Relaxed surfaces of SbSn4Te3 (R-3m)

Miller indices refer to the conventional cell with roughly a = 4.4 Å, c = 43.7 Å. A slab's termination, or an adsorbate's site, needn't be the most stable one. Unless it was free, the lattice is the bulk crystal's, which may come from another functional.

A (01-18) slab (4 Sb, 16 Sn and 12 Te atoms), relaxed in r2SCAN+rVV10 with the first 16 atoms held:
32
Lattice="4.4179 0 0 0 17.712 0 0 0 23.8322" pbc="T T F"
Sn 2.209 10.99 10.267
Te 0 13.313 10.344
Sn 2.209 15.504 10.328
Te 0 0.04 10.352
Sn 2.209 2.289 10.377
Te 0 4.48 10.36
Sn 2.209 6.803 10.437
Sb 0 8.896 10.352
Sn 0 8.786 13.395
Sn 0 0.085 13.504
Te 2.209 2.276 13.488
Sb 2.209 6.692 13.48
Te 2.209 11.109 13.472
Sn 0 13.3 13.456
Te 2.209 15.548 13.48
Sn 0 4.599 13.565
Te 2.209 2.188 7.307
Te 2.209 6.648 7.295
Sb 2.209 11.073 7.272
Te 2.209 15.455 7.274
Sn 0 0.066 7.394
Sn 0 4.573 7.41
Sn 0 9.05 7.449
Sn 0 13.239 7.394
Sn 2.209 2.35 16.438
Sn 2.209 6.539 16.383
Sn 2.209 11.016 16.422
Sn 2.209 15.522 16.438
Te 0 8.941 16.537
Te 0 13.401 16.526
Te 0 0.134 16.558
Sb 0 4.515 16.56

A (0 1 -1 11) slab (4 Sb, 16 Sn and 12 Te atoms), relaxed in r2SCAN+rVV10 with the first 12 atoms held:
32
Lattice="4.4179 0 0 2.209 20.16 0 0 0 24.8346" pbc="T T F"
Te 4.418 4.947 10.584
Sn 2.209 7.165 10.957
Te 4.418 9.331 11.281
Sn 2.209 11.614 11.717
Sb 4.418 13.696 11.958
Sn 2.209 15.777 12.199
Te 4.418 18.06 12.635
Sn 4.418 0.067 12.959
Te 2.209 2.285 13.332
Sn 4.418 4.502 13.705
Te 2.209 6.669 14.029
Sn 4.418 8.952 14.465
Te 2.21 3.199 7.17
Sn 4.416 5.169 7.604
Te 2.212 7.674 7.943
Sn 4.419 9.699 8.367
Te 2.212 12.021 8.59
Sn 4.419 14.13 9.062
Sb 2.211 16.31 9.177
Sn 4.417 18.262 9.648
Te 4.42 0.493 9.849
Sn 2.209 2.593 10.005
Sb 2.21 11.032 14.703
Sn 4.417 13.191 14.86
Te 2.209 15.381 15.475
Sn 4.418 17.481 15.572
Te 2.21 19.755 16.106
Sn 2.21 1.698 16.222
Te 4.42 4.048 16.769
Sn 2.21 6.146 16.947
Sb 4.429 8.472 17.385
Sn 2.22 10.383 17.58

A (12-38) slab (8 Sb, 32 Sn and 24 Te atoms), relaxed in r2SCAN+rVV10:
64
Lattice="11.6887 0 0 3.3396 14.983 0 0 0 24.1375" pbc="T T F"
Sb 14.214 13.917 7.045
Te 12.594 6.355 7.104
Te 7.516 10.188 7.113
Te 6 2.61 7.181
Sn 9.932 8.294 7.293
Sn 3.361 4.531 7.384
Sn 8.355 0.695 7.549
Sn 4.924 12.058 7.484
Te 1.816 2.277 8.439
Te 8.393 6.028 8.377
Sn 10.963 4.272 8.539
Sn 5.894 8.098 8.512
Te 3.317 9.821 8.475
Sb 10.048 13.435 8.475
Sn 4.38 0.502 8.705
Sn 12.718 12.051 8.704
Sn 14.97 14.777 9.728
Sn 13.273 7.444 9.763
Sn 8.269 11.326 9.806
Sn 6.666 3.664 9.852
Te 10.8 9.388 9.86
Te 4.154 5.642 9.99
Sb 5.895 13.203 9.992
Te 9.194 1.866 10.113
Sn 9.15 7.168 11.125
Sn 2.492 3.314 11.224
Te 11.656 5.236 11.244
Te 6.629 8.976 11.226
Sn 10.8 14.396 11.172
Sn 4.192 11.05 11.262
Te 5.027 1.524 11.382
Sb 13.415 12.822 11.436
Sb 9.128 12.305 12.702
Te 2.487 8.62 12.756
Te 0.886 1.169 12.911
Te 7.547 4.908 12.893
Sn 5.022 6.83 12.914
Sn 6.662 14.078 12.875
Sn 10.053 2.976 13.012
Sn 11.743 10.731 12.966
Te 10.008 8.279 14.025
Te 3.361 4.503 14.148
Sb 4.959 11.924 14.145
Te 8.403 0.757 14.278
Sn 12.537 6.481 14.286
Sn 14.273 13.801 14.331
Sn 5.93 2.701 14.374
Sn 7.572 10.35 14.409
Sn 3.135 9.643 15.432
Sn 9.824 13.076 15.434
Sn 1.62 2.047 15.626
Sn 8.24 5.873 15.599
Te 4.198 0.323 15.663
Te 5.698 7.868 15.699
Sb 12.495 11.693 15.663
Te 10.809 4.117 15.761
Sn 10.848 9.45 16.589
Sn 5.93 13.069 16.654
Sn 9.27 1.85 16.844
Sn 4.153 5.613 16.753
Te 6.609 3.789 17.034
Te 13.203 7.534 16.957
Te 3.337 14.94 17.025
Sb 8.328 11.211 17.092

A (01-15) slab (6 Sb, 24 Sn and 18 Te atoms), relaxed in r2SCAN+rVV10:
48
Lattice="4.4179 0 0 0 31.6406 0 0 0 24.7844" pbc="T T F"
Sb 0 31.443 7
Sn 0 13.688 7.779
Sn 2.209 29.785 7.839
Te 2.209 11.716 7.943
Te 0 27.257 8.016
Sn 0 9.223 8.641
Sn 2.209 25.247 8.569
Te 2.209 7.163 8.84
Te 0 22.949 8.899
Sn 0 4.916 9.471
Sn 2.209 20.862 9.456
Te 2.209 2.805 9.73
Sn 0 0.523 9.826
Te 0 18.622 9.754
Sn 2.209 16.484 10.34
Sb 0 14.327 10.663
Sb 2.209 30.196 10.717
Sn 2.209 12.316 11.02
Sn 0 28.163 10.959
Te 0 9.983 11.455
Te 2.209 25.817 11.509
Sn 0 23.652 11.948
Sn 2.209 7.879 11.965
Te 0 5.597 12.392
Te 2.209 21.417 12.392
Sn 2.209 3.315 12.819
Sn 0 19.183 12.836
Te 0 1.211 13.329
Te 2.209 17.018 13.275
Sn 0 14.671 13.826
Sn 2.209 30.519 13.764
Sb 2.209 12.639 14.068
Sb 0 28.507 14.121
Sn 2.209 26.351 14.445
Sn 0 10.671 14.958
Te 0 24.212 15.03
Te 2.209 8.389 15.054
Sn 0 6.278 15.313
Sn 2.209 21.973 15.328
Te 2.209 4.031 15.944
Te 0 19.885 15.885
Sn 0 1.971 16.143
Sn 2.209 17.587 16.215
Te 0 15.577 16.768
Te 2.209 31.119 16.841
Sn 2.209 13.049 16.945
Sn 0 29.147 17.005
Sb 0 11.391 17.784
